Relaxed structures from a DFT study of the reaction O-H* + SiMe3(NMe2) → O-SiMe3* + HNMe2 (first ligand exchange) on α-cristobalite SiO2(101) with 2.4 OSiMe3 and 2.4 OH per nm²

They can include metastable forms and reference structures, such as a clean host or a free molecule. Learned potentials proposed many of the starting structures, and made any amorphous part.

A slab (C12H48O64Si36), relaxed in r2SCAN+rVV10 with the first 40 atoms held:
160
Lattice="12.8567 0 0 -2.0524 12.6918 0 0 0 27.5" pbc="T T F"
H 7.08 2.814 6
H 3.353 5.987 6
H -0.375 9.16 6
H 8.755 12.333 6
H 1.73 0.184 6.474
H 10.859 3.357 6.474
H 7.132 6.53 6.474
H 3.405 9.703 6.474
O 5.86 1.102 7.332
O 2.133 4.275 7.332
O 11.262 7.448 7.332
O 7.535 10.621 7.332
Si 6.589 2.542 7.355
Si 2.862 5.715 7.355
Si -0.866 8.888 7.355
Si 8.264 12.061 7.355
Si 2.254 0.295 7.843
O 9.267 0.518 7.773
Si 11.383 3.467 7.843
O 5.539 3.691 7.773
Si 7.656 6.64 7.843
O 1.812 6.864 7.773
Si 3.929 9.813 7.843
O 10.941 10.037 7.773
O 0 2.816 7.898
O 9.129 5.989 7.898
O 5.402 9.162 7.898
O 1.675 12.335 7.898
Si 5.232 0.017 8.345
O 2.383 1.84 8.29
Si 1.505 3.19 8.345
O 11.512 5.013 8.29
Si 10.634 6.363 8.345
O 7.785 8.186 8.29
Si 6.907 9.536 8.345
O 4.058 11.358 8.29
O 7.806 2.577 8.414
O 4.078 5.75 8.414
O 0.351 8.923 8.414
O 9.481 12.096 8.414
Si 9.104 1.723 8.835
Si 5.377 4.891 8.847
Si 1.648 8.069 8.839
O 10.41 2.672 8.866
O 6.682 5.844 8.866
O 2.957 9.016 8.865
Si 10.778 11.235 8.854
O -0.774 12.19 8.865
O 5.28 0.633 9.837
O 10.675 7 9.828
O 6.936 10.15 9.846
O 1.519 3.801 9.851
O 8.881 1.124 10.31
O 5.18 4.295 10.334
O 1.431 7.486 10.324
O 10.587 10.64 10.345
O 9.608 5.066 11.215
O 2.118 11.406 11.237
Si 4.838 0.185 11.322
O 0.489 1.885 11.302
Si 10.248 6.549 11.316
O 5.875 8.224 11.257
Si 6.508 9.709 11.341
Si 1.122 3.37 11.359
O 11.094 0.577 11.652
O 7.374 3.765 11.73
O 3.632 6.934 11.674
Si 9.597 1.162 11.751
Si 5.863 4.323 11.799
Si 2.136 7.525 11.773
O -0.111 10.096 11.791
Si -1.621 10.667 11.829
O 3.733 1.216 11.885
O 9.136 7.563 11.898
O 5.398 10.721 11.941
O 0.022 4.376 11.989
O 6.11 0.23 12.312
Si 12.549 0.882 12.294
O 9.684 2.671 12.333
O 2.416 3.43 12.324
Si 8.873 4.066 12.257
O 11.532 6.596 12.288
Si 5.104 7.226 12.273
O 7.77 9.754 12.341
Si 1.389 10.423 12.303
O 5.913 5.833 12.387
O 2.208 9.029 12.374
O -1.556 12.18 12.408
O 8.725 0.241 12.736
Si 3.64 2.511 12.848
O 5.001 3.382 12.782
O 1.278 6.594 12.76
O 10.344 9.745 12.808
Si 5.316 12.061 12.848
Si -0.086 5.735 12.866
Si 8.999 8.85 12.876
O 12.446 1.485 13.796
O 8.911 4.678 13.758
O 5.051 7.832 13.777
O 1.429 11.06 13.795
H 12.067 2.362 13.908
H 8.464 5.514 13.918
H 4.67 8.707 13.904
H 1.079 11.948 13.923
O 3.392 1.996 14.35
O -0.307 5.408 14.425
O 8.729 8.332 14.365
H 0.015 8.492 14.433
O 5.141 11.689 14.401
H 7.661 2.135 14.635
H 11.181 8.208 14.845
H 5.975 1.726 14.955
H 3.878 4.962 15.158
C -0.656 8.142 15.222
H 9.892 0.339 15.281
H 6.399 9.872 15.336
C 6.985 1.683 15.366
H 0.932 3.628 15.404
H 6.868 6.042 15.409
H 2.263 6.816 15.526
H 5.25 3.99 15.687
Si -0.169 6.426 15.746
Si 5.451 12.626 15.752
Si 3.185 2.675 15.86
C 4.207 4.233 15.903
Si 8.095 8.131 15.884
H 0.843 1.987 16.045
C 1.369 2.941 16.13
H 8.472 5.637 16.058
C 7.643 6.341 16.123
H -0.559 8.846 16.053
C 6.55 9.137 16.126
C 7.276 12.64 16.131
H 5.669 8.494 16.153
H 7.018 2.31 16.261
C 1.593 6.518 16.336
H 7.676 11.657 16.378
H 1.955 5.579 16.749
H 10.557 5.639 16.732
H 3.403 11.775 16.82
H 4.17 4.721 16.879
H 9.673 9.718 16.933
H 3.329 0.475 16.978
H 9.522 0.609 16.982
H 4.859 1.343 17.13
C 3.777 1.46 17.134
H 1.185 3.34 17.131
C 11.599 5.678 17.054
H 7.201 6.231 17.118
H 1.667 7.279 17.119
H 10.257 8.066 17.131
C 9.364 8.687 17.127
H 6.608 9.673 17.075
C 4.447 11.87 17.123
H 11.919 4.653 17.254
H 4.811 10.872 17.367
H 11.646 6.234 17.993
H 4.481 12.474 18.033
H 3.481 1.799 18.13
H 8.927 8.655 18.129

A slab (C17H63NO64Si37), relaxed in r2SCAN+rVV10 with the first 40 atoms held:
182
Lattice="12.8567 0 0 -2.0524 12.6918 0 0 0 27.5" pbc="T T F"
H 7.08 2.814 6
H 3.353 5.987 6
H -0.375 9.16 6
H 8.755 12.333 6
H 1.73 0.184 6.474
H 10.859 3.357 6.474
H 7.132 6.53 6.474
H 3.405 9.703 6.474
O 5.86 1.102 7.332
O 2.133 4.275 7.332
O 11.262 7.448 7.332
O 7.535 10.621 7.332
Si 6.589 2.542 7.355
Si 2.862 5.715 7.355
Si -0.866 8.888 7.355
Si 8.264 12.061 7.355
Si 2.254 0.295 7.843
O 9.267 0.518 7.773
Si 11.383 3.467 7.843
O 5.539 3.691 7.773
Si 7.656 6.64 7.843
O 1.812 6.864 7.773
Si 3.929 9.813 7.843
O 10.941 10.037 7.773
O 0 2.816 7.898
O 9.129 5.989 7.898
O 5.402 9.162 7.898
O 1.675 12.335 7.898
Si 5.232 0.017 8.345
O 2.383 1.84 8.29
Si 1.505 3.19 8.345
O 11.512 5.013 8.29
Si 10.634 6.363 8.345
O 7.785 8.186 8.29
Si 6.907 9.536 8.345
O 4.058 11.358 8.29
O 7.806 2.577 8.414
O 4.078 5.75 8.414
O 0.351 8.923 8.414
O 9.481 12.096 8.414
Si 9.106 1.716 8.85
Si 5.375 4.895 8.834
Si 1.648 8.069 8.831
Si 10.774 11.235 8.846
O 10.406 2.675 8.865
O 6.682 5.844 8.865
O 2.957 9.015 8.864
O -0.772 12.184 8.866
O 5.291 0.641 9.84
O 10.657 6.988 9.838
O 6.98 10.147 9.845
O 1.522 3.796 9.862
O 8.943 1.093 10.331
O 5.149 4.297 10.31
O 1.423 7.475 10.308
O 10.541 10.624 10.322
O 2.178 11.33 11.119
O 6.06 8.114 11.205
Si 4.889 0.102 11.308
O 0.542 1.86 11.28
O 9.802 4.982 11.291
Si 10.367 6.495 11.347
Si 6.621 9.623 11.329
Si 1.198 3.333 11.389
O 7.449 3.835 11.516
O 3.721 6.985 11.498
O -0.088 10.042 11.6
Si 5.919 4.289 11.724
Si 2.213 7.508 11.71
O 11.14 0.58 11.778
Si 9.615 1.098 11.804
Si -1.585 10.633 11.762
O 3.784 1.065 11.986
O 9.248 7.441 12.04
O 5.47 10.562 11.967
O 0.157 4.334 12.127
Si 8.889 4.028 12.232
O 11.716 6.601 12.216
Si 5.164 7.192 12.19
Si 1.389 10.374 12.166
O 6.171 0.087 12.284
Si 12.644 0.877 12.327
O 2.553 3.341 12.283
O 2.229 9.004 12.337
O 7.89 9.677 12.318
O 9.584 2.59 12.422
O 5.886 5.764 12.401
O -1.491 12.133 12.357
O 8.757 0.102 12.749
O 5.17 3.234 12.678
O 1.462 6.527 12.728
Si 3.771 2.438 12.842
O 10.447 9.698 12.79
Si 0.053 5.751 12.898
Si 9.11 8.8 12.918
Si 5.355 11.911 12.856
O 1.318 11.07 13.628
O 8.732 4.652 13.719
O 5.027 7.853 13.663
H 4.728 8.766 13.73
H 0.892 11.932 13.673
O -0.142 1.593 13.753
H 8.419 5.559 13.775
H 0.001 8.75 14.178
O 3.637 2.072 14.407
O 8.846 8.41 14.448
O 5.102 11.465 14.383
H 9.224 11.8 14.398
O -0.198 5.68 14.492
H 12.455 1.147 14.624
H 4.512 5.126 14.846
H 6.455 1.766 14.866
H 1.635 4.319 14.937
H 10.122 0.29 15.02
H 2.587 7.124 14.974
H 11.322 8.448 14.971
C -0.456 8.452 15.124
H 8.129 1.447 15.304
H -1.492 11.605 15.303
C 8.863 12.29 15.31
H 10.141 2.775 15.523
H 5.763 4.053 15.473
C 7.094 1.308 15.628
H 1.106 2.779 15.555
H 2.172 12.498 15.563
H 11.705 3.544 15.719
C 4.753 4.429 15.652
Si 0.205 6.803 15.666
Si 3.524 3.031 15.767
C 1.775 3.616 15.756
H 9.635 5.806 15.837
H 5.985 7.55 15.806
H 6.302 9.279 15.793
H 2.608 10.813 15.833
Si 4.635 12.186 15.812
H 7.896 5.559 15.923
C 2.047 6.999 15.914
H -0.212 9.233 15.85
H 8.422 11.514 15.947
N 12.008 0.324 15.96
Si 8.405 7.994 15.991
C 2.837 11.841 16.121
C 6.602 8.333 16.245
C -1.743 12.157 16.216
C 10.91 3.027 16.259
C 8.716 6.181 16.289
H 1.173 0.074 16.488
H 2.504 6.174 16.458
H 2.205 7.909 16.503
H 6.965 1.871 16.555
H 4.769 5.002 16.584
H 1.463 4.106 16.678
H 10.457 3.735 16.959
H 10.943 11.423 17.012
H 10.478 8.899 17.065
H 6.597 11.277 17.123
Si 11.507 1.52 17.171
C 9.403 8.972 17.229
H 9.132 10.028 17.237
C 5.522 11.396 17.247
H 2.621 11.953 17.186
C 3.851 2.048 17.315
C -0.549 6.268 17.284
H 11.219 6.265 17.262
H 6.386 8.386 17.316
H 3.193 1.183 17.409
H 4.879 1.698 17.394
H 8.781 6.015 17.369
H 5.093 10.412 17.443
H -0.219 5.268 17.575
H 9.171 0.827 17.665
H 1.005 2.137 17.8
H -0.232 6.964 18.068
H 5.354 12.007 18.139
C 10.106 0.872 18.224
H 3.655 2.704 18.169
H 9.19 8.575 18.226
C 0.09 1.85 18.313
H 8.251 12.57 18.634
H 0.306 0.973 18.928
H -0.177 2.665 18.991
H 9.949 1.551 19.067

A slab (C17H63NO64Si37), relaxed in r2SCAN+rVV10 with the first 40 atoms held:
182
Lattice="12.8567 0 0 -2.0524 12.6918 0 0 0 27.5" pbc="T T F"
H 7.08 2.814 6
H 3.353 5.987 6
H -0.375 9.16 6
H 8.755 12.333 6
H 1.73 0.184 6.474
H 10.859 3.357 6.474
H 7.132 6.53 6.474
H 3.405 9.703 6.474
O 5.86 1.102 7.332
O 2.133 4.275 7.332
O 11.262 7.448 7.332
O 7.535 10.621 7.332
Si 6.589 2.542 7.355
Si 2.862 5.715 7.355
Si -0.866 8.888 7.355
Si 8.264 12.061 7.355
Si 2.254 0.295 7.843
O 9.267 0.518 7.773
Si 11.383 3.467 7.843
O 5.539 3.691 7.773
Si 7.656 6.64 7.843
O 1.812 6.864 7.773
Si 3.929 9.813 7.843
O 10.941 10.037 7.773
O 0 2.816 7.898
O 9.129 5.989 7.898
O 5.402 9.162 7.898
O 1.675 12.335 7.898
Si 5.232 0.017 8.345
O 2.383 1.84 8.29
Si 1.505 3.19 8.345
O 11.512 5.013 8.29
Si 10.634 6.363 8.345
O 7.785 8.186 8.29
Si 6.907 9.536 8.345
O 4.058 11.358 8.29
O 7.806 2.577 8.414
O 4.078 5.75 8.414
O 0.351 8.923 8.414
O 9.481 12.096 8.414
Si 9.104 1.721 8.837
Si 5.379 4.894 8.841
Si 1.647 8.066 8.839
O 10.41 2.671 8.865
O 6.682 5.848 8.864
O 2.955 9.016 8.865
Si 10.778 11.234 8.853
O -0.775 12.19 8.865
O 5.25 0.628 9.845
O 1.519 3.811 9.849
O 10.678 7.007 9.825
O 6.927 10.165 9.841
O 8.901 1.111 10.313
O 5.209 4.286 10.322
O 1.433 7.457 10.314
O 10.592 10.626 10.339
O 9.744 4.997 11.2
O 5.94 8.181 11.213
Si 4.893 0.147 11.348
O 0.593 1.837 11.273
Si 10.325 6.502 11.315
Si 6.555 9.671 11.335
O 2.192 11.361 11.263
Si 1.195 3.336 11.363
O 11.164 0.574 11.6
O 3.685 6.901 11.587
Si 9.652 1.116 11.74
O 7.46 3.793 11.672
Si 2.187 7.477 11.739
O -0.071 10.069 11.736
Si 5.935 4.304 11.763
Si -1.589 10.619 11.811
O 3.799 1.124 12.024
O 9.194 7.454 11.963
O 5.458 10.637 12.029
O 0.101 4.298 12.08
Si 8.956 4.032 12.239
O 11.648 6.57 12.229
Si 5.141 7.196 12.221
O 6.226 0.2 12.254
Si 12.619 0.85 12.253
O 9.719 2.614 12.35
O 2.53 3.396 12.267
O 2.256 8.977 12.338
O 7.856 9.698 12.279
Si 1.424 10.363 12.286
O 5.945 5.804 12.38
O -1.529 12.126 12.412
O 8.833 0.148 12.726
O 5.121 3.308 12.726
O 1.378 6.527 12.751
O 10.407 9.658 12.782
Si 3.73 2.496 12.875
Si -0.008 5.708 12.879
Si 9.044 8.787 12.878
Si 5.392 12.024 12.87
O 12.532 1.484 13.744
O 9.004 4.656 13.733
O 5.049 7.839 13.707
H 12.132 2.353 13.845
H 4.708 8.736 13.785
O 1.435 10.933 13.8
H 8.559 5.493 13.892
H 0.898 11.695 14.038
H 6.399 2.089 14.445
O 3.489 2.169 14.432
H 3.473 5.301 14.446
O -0.278 5.474 14.444
O 8.717 8.323 14.375
O 5.157 11.723 14.429
H -0.179 8.585 14.485
H 9.311 11.978 14.667
H 8.122 1.897 14.776
H 6.781 5.985 14.948
H 11.002 8.167 14.853
H 5.041 4.665 14.951
H 1.383 0.263 15.13
C 7.121 1.775 15.2
H 0.893 3.746 15.312
C 4.01 4.822 15.271
C -0.844 8.171 15.25
H 9.968 10.467 15.268
H 6.416 9.942 15.38
H 10.604 1.245 15.512
H 2.137 7.126 15.632
C 9.443 11.375 15.568
H 4.401 0.046 15.703
Si 3.266 3.183 15.744
Si 6.884 0.006 15.75
C 7.375 6.231 15.831
Si -0.248 6.491 15.771
Si 7.94 8.005 15.811
H 8.178 5.501 15.944
H 8.455 11.093 15.933
H -0.302 11.382 15.878
H 7.054 2.472 16.039
H 11.4 2.741 16.032
H 5.538 8.544 16.002
C 1.451 3.251 16.106
H 4.027 5.526 16.103
H -0.819 8.86 16.1
C 6.467 9.108 16.08
C -0.657 12.4 16.071
H 1.041 2.249 16.237
H 2.983 11.163 16.172
C 3.117 12.24 16.296
C 10.898 1.827 16.385
C 1.473 6.769 16.423
H 2.12 0.178 16.739
H 10.53 5.492 16.682
H 6.709 6.11 16.691
Si 10.484 12.271 16.83
H 9.982 2.145 16.903
H 1.927 5.895 16.884
H 7.055 12.417 16.888
H 1.275 3.803 17.032
C 11.545 5.657 17.049
H 5.184 2.372 17.137
H 10.086 7.815 17.084
H 6.524 9.527 17.086
H 1.417 7.556 17.181
C 9.111 8.274 17.229
C 6.001 12.383 17.165
N 11.731 1.046 17.274
C 4.12 2.556 17.274
H 11.965 4.68 17.296
H 2.952 12.485 17.346
H 9.257 9.335 17.422
H 3.662 1.647 17.664
H 5.801 11.436 17.665
H 7.89 0.487 17.9
H 4.013 3.331 18.041
H 11.486 6.237 17.972
H 8.668 7.834 18.128
H 11.158 10.301 18.167
H -0.298 2.669 18.365
C 10.744 11.283 18.404
C 11.995 1.737 18.517
H 11.054 2.004 19.017
H 9.825 11.134 18.974
H -1.389 11.776 19.059
H 12.569 1.111 19.199

A slab (C17H63NO64Si37), relaxed in r2SCAN+rVV10 with the first 40 atoms held:
182
Lattice="12.8567 0 0 -2.0524 12.6918 0 0 0 27.5" pbc="T T F"
H 7.08 2.814 6
H 3.353 5.987 6
H -0.375 9.16 6
H 8.755 12.333 6
H 1.73 0.184 6.474
H 10.859 3.357 6.474
H 7.132 6.53 6.474
H 3.405 9.703 6.474
O 5.86 1.102 7.332
O 2.133 4.275 7.332
O 11.262 7.448 7.332
O 7.535 10.621 7.332
Si 6.589 2.542 7.355
Si 2.862 5.715 7.355
Si -0.866 8.888 7.355
Si 8.264 12.061 7.355
Si 2.254 0.295 7.843
O 9.267 0.518 7.773
Si 11.383 3.467 7.843
O 5.539 3.691 7.773
Si 7.656 6.64 7.843
O 1.812 6.864 7.773
Si 3.929 9.813 7.843
O 10.941 10.037 7.773
O 0 2.816 7.898
O 9.129 5.989 7.898
O 5.402 9.162 7.898
O 1.675 12.335 7.898
Si 5.232 0.017 8.345
O 2.383 1.84 8.29
Si 1.505 3.19 8.345
O 11.512 5.013 8.29
Si 10.634 6.363 8.345
O 7.785 8.186 8.29
Si 6.907 9.536 8.345
O 4.058 11.358 8.29
O 7.806 2.577 8.414
O 4.078 5.75 8.414
O 0.351 8.923 8.414
O 9.481 12.096 8.414
Si 9.107 1.72 8.844
Si 5.377 4.896 8.838
Si 1.648 8.066 8.837
O 10.408 2.676 8.865
O 6.682 5.848 8.866
O 2.954 9.018 8.866
Si 10.776 11.233 8.85
O -0.773 12.186 8.866
O 5.257 0.632 9.842
O 1.533 3.807 9.847
O 10.669 7.011 9.823
O 6.929 10.17 9.841
O 8.938 1.114 10.33
O 5.177 4.308 10.323
O 1.441 7.452 10.311
O 10.562 10.61 10.324
O 9.667 5.07 11.249
O 5.89 8.237 11.239
Si 4.823 0.2 11.335
O 0.492 1.909 11.283
Si 10.277 6.565 11.321
Si 6.521 9.722 11.336
O 2.118 11.417 11.278
Si 1.132 3.389 11.363
O 7.405 3.797 11.671
O 3.663 6.908 11.652
Si 2.17 7.51 11.747
O -0.115 10.028 11.704
O 11.124 0.589 11.789
Si 9.624 1.167 11.793
Si 5.893 4.34 11.768
Si -1.607 10.65 11.789
O 3.737 1.225 11.935
O 9.151 7.562 11.915
O 0.056 4.43 11.975
O 5.417 10.718 11.98
O 6.116 0.241 12.304
Si 12.633 0.894 12.326
O 2.434 3.448 12.325
Si 8.885 4.079 12.263
O 11.576 6.656 12.265
Si 5.127 7.229 12.25
O 2.265 9.032 12.289
O 7.791 9.767 12.326
Si 1.359 10.377 12.26
O -1.503 12.164 12.325
O 9.663 2.675 12.368
O 5.947 5.844 12.378
O 5.045 3.384 12.741
O 8.727 0.242 12.769
O 1.317 6.624 12.777
O 10.361 9.757 12.806
Si 3.665 2.547 12.859
Si -0.06 5.776 12.859
Si 9.017 8.864 12.869
Si 5.313 12.075 12.86
O 5.065 7.863 13.747
O -0.153 1.607 13.757
O 8.858 4.695 13.764
H 4.758 8.772 13.822
O 1.15 10.961 13.753
H 8.425 5.545 13.886
H 1.892 11.243 14.291
H 8.693 12.426 14.304
O 3.496 2.151 14.413
O -0.318 5.496 14.42
O 8.73 8.378 14.369
O 5.044 11.704 14.412
H 6.229 2.071 14.485
H -0.129 8.586 14.472
H 12.469 1.187 14.626
H 3.717 5.292 14.605
H 7.933 1.867 14.877
H 11.052 8.236 14.89
H 10.335 1.935 15.048
H 0.924 3.742 15.081
H 5.183 4.496 15.177
H 9.817 11.368 15.16
C 6.918 1.732 15.26
H 6.779 6.117 15.264
C -0.782 8.194 15.257
C 9.033 12.117 15.295
C 4.146 4.723 15.434
H 6.535 10.077 15.439
H 2.184 7.033 15.547
H 2.096 12.673 15.507
Si 3.238 3.127 15.74
Si -0.221 6.492 15.746
Si 4.597 12.64 15.722
H 8.178 11.638 15.789
C 1.407 3.264 15.93
Si 8.06 8.141 15.863
N 11.607 0.582 16.037
H 0.996 2.255 16.002
H 8.318 5.641 16.02
C 7.51 6.373 16.036
H 5.657 8.664 16.018
H 2.734 11.075 16.028
C 10.643 1.688 16.068
H 6.812 2.398 16.119
H -0.695 8.874 16.107
C 6.58 9.235 16.13
C 2.839 12.162 16.123
H 4.153 5.373 16.311
C 1.524 6.724 16.361
H 11.114 2.578 16.485
H -0.35 12.455 16.515
H -1.224 10.936 16.593
H 9.741 1.46 16.651
H 10.57 5.513 16.705
H 1.133 3.804 16.836
H 1.957 5.846 16.835
H 6.994 6.269 16.996
H 9.793 9.509 16.999
C 11.594 5.663 17.051
H 1.513 7.533 17.099
H 6.606 9.637 17.144
C -1.012 11.853 17.145
H 6.652 12.202 17.11
H 10.151 7.795 17.157
C 9.346 8.526 17.153
H 2.605 12.396 17.162
H 4.945 2.141 17.312
C 3.879 2.365 17.319
H 12.012 4.678 17.272
C 5.574 12.239 17.256
Si 12.361 0.129 17.572
H 3.334 1.459 17.587
H 5.258 11.293 17.697
H 7.421 0.336 17.988
H 11.566 6.228 17.985
H -0.461 11.575 18.047
H 3.703 3.097 18.115
H 8.882 8.522 18.144
H 8.58 11.048 18.068
H 0.813 2.16 18.266
C -0.059 1.614 18.617
C 9.106 11.828 18.617
H 11.966 2.317 18.709
H 8.355 12.49 19.055
H 9.635 11.344 19.443
H 0.161 1.248 19.624

A slab (C17H63NO64Si37), relaxed in r2SCAN+rVV10 with the first 40 atoms held:
182
Lattice="12.8567 0 0 -2.0524 12.6918 0 0 0 27.5" pbc="T T F"
H 7.08 2.814 6
H 3.353 5.987 6
H -0.375 9.16 6
H 8.755 12.333 6
H 1.73 0.184 6.474
H 10.859 3.357 6.474
H 7.132 6.53 6.474
H 3.405 9.703 6.474
O 5.86 1.102 7.332
O 2.133 4.275 7.332
O 11.262 7.448 7.332
O 7.535 10.621 7.332
Si 6.589 2.542 7.355
Si 2.862 5.715 7.355
Si -0.866 8.888 7.355
Si 8.264 12.061 7.355
Si 2.254 0.294 7.843
O 9.266 0.518 7.774
Si 11.383 3.467 7.843
O 5.539 3.691 7.774
Si 7.656 6.64 7.843
O 1.812 6.864 7.774
Si 3.929 9.813 7.843
O 10.942 10.037 7.774
O 0 2.816 7.898
O 9.129 5.989 7.898
O 5.402 9.162 7.898
O 1.675 12.335 7.898
Si 5.232 0.017 8.345
O 2.383 1.84 8.29
Si 1.505 3.19 8.345
O 11.512 5.013 8.29
Si 10.634 6.363 8.345
O 7.785 8.186 8.29
Si 6.907 9.536 8.345
O 4.058 11.358 8.29
O 7.806 2.577 8.414
O 4.078 5.75 8.414
O 0.351 8.923 8.414
O 9.48 12.096 8.414
Si 9.104 1.721 8.838
Si 5.379 4.894 8.841
Si 1.648 8.066 8.839
O 10.41 2.671 8.866
O 6.682 5.849 8.864
O 2.955 9.016 8.866
Si 10.778 11.234 8.853
O -0.775 12.191 8.866
O 5.249 0.629 9.845
O 1.516 3.81 9.849
O 10.682 7.008 9.824
O 6.926 10.166 9.841
O 8.902 1.111 10.314
O 5.21 4.285 10.323
O 1.435 7.459 10.315
O 10.591 10.627 10.34
O 9.747 4.997 11.196
O 5.939 8.186 11.216
Si 4.896 0.151 11.349
O 0.6 1.837 11.284
Si 10.327 6.502 11.313
Si 6.557 9.675 11.336
O 2.195 11.364 11.27
Si 1.198 3.339 11.365
O 11.168 0.576 11.596
O 3.686 6.904 11.59
Si 9.656 1.118 11.738
O 7.464 3.794 11.673
Si 2.188 7.48 11.741
O -0.069 10.072 11.731
Si 5.939 4.306 11.763
Si -1.588 10.618 11.81
O 3.804 1.128 12.028
O 9.194 7.454 11.956
O 5.463 10.641 12.034
O 0.105 4.299 12.084
O 6.233 0.207 12.25
Si 8.961 4.034 12.237
O 11.648 6.57 12.231
Si 5.142 7.199 12.223
Si 12.62 0.849 12.258
O 9.725 2.617 12.347
O 2.537 3.404 12.261
O 2.255 8.979 12.342
O 7.861 9.7 12.276
Si 1.423 10.365 12.288
O 5.949 5.808 12.375
O -1.53 12.124 12.416
O 8.839 0.151 12.728
O 5.127 3.312 12.729
O 1.378 6.53 12.754
O 10.412 9.653 12.782
Si 3.734 2.503 12.874
Si -0.007 5.71 12.882
Si 9.047 8.785 12.873
Si 5.395 12.031 12.87
O 9.012 4.659 13.73
O 5.055 7.835 13.712
O 12.523 1.477 13.751
H 12.134 2.352 13.849
H 4.702 8.727 13.799
O 1.427 10.931 13.804
H 8.554 5.489 13.894
H 0.896 11.698 14.039
H 6.438 2.11 14.429
O 3.485 2.181 14.431
H 3.407 5.316 14.428
O -0.276 5.476 14.448
O 8.718 8.315 14.369
O 5.155 11.737 14.429
H -0.205 8.593 14.532
H 9.312 11.983 14.681
H 8.154 1.9 14.789
H 4.993 4.707 14.91
H 6.755 5.991 14.905
H 10.977 8.15 14.878
H 1.382 0.246 15.152
C 7.145 1.789 15.197
C 3.965 4.849 15.245
H 0.871 3.739 15.322
C -0.872 8.159 15.284
H 6.391 9.915 15.281
H 9.964 10.462 15.266
H 10.585 1.219 15.548
C 9.442 11.37 15.576
Si 6.878 0.024 15.746
H 4.396 0.096 15.665
Si 3.253 3.201 15.736
H 2.117 7.139 15.682
C 7.334 6.235 15.799
Si -0.264 6.477 15.786
Si 7.919 8.003 15.793
H 8.134 5.503 15.924
H 8.453 11.088 15.938
H -0.293 11.37 15.904
H 7.069 2.489 16.033
H 11.391 2.715 16.049
C 6.473 9.144 16.047
C 1.439 3.242 16.107
H 3.987 5.556 16.074
H 5.534 8.589 16.066
H -0.865 8.833 16.146
H 2.951 11.206 16.148
C -0.656 12.386 16.095
H 1.041 2.235 16.23
C 3.097 12.282 16.269
C 10.89 1.805 16.414
C 1.447 6.763 16.459
H 6.653 6.113 16.647
H 10.524 5.425 16.659
H 2.118 0.172 16.761
Si 10.483 12.252 16.847
H 9.982 2.129 16.941
H 1.905 5.885 16.911
H 7.025 12.376 16.919
H 1.262 3.782 17.039
C 11.529 5.612 17.043
H 6.587 9.649 17.006
H 5.189 2.421 17.122
H 10.005 7.675 17.126
H 1.375 7.536 17.23
C 9.081 8.238 17.223
C 5.967 12.384 17.18
N 11.732 1.026 17.297
C 4.125 2.599 17.267
H 11.968 4.643 17.288
H 2.922 12.533 17.316
H 9.331 9.287 17.365
H 3.676 1.69 17.669
H 5.724 11.451 17.69
H 7.872 0.503 17.902
H 4.018 3.38 18.026
H 11.444 6.182 17.971
H 8.577 7.895 18.132
H 11.162 10.277 18.178
H -0.281 2.653 18.37
C 10.73 11.252 18.416
C 12.014 1.723 18.533
H 11.08 1.992 19.046
H 9.802 11.085 18.965
H -1.422 11.746 19.089
H 12.596 1.099 19.21
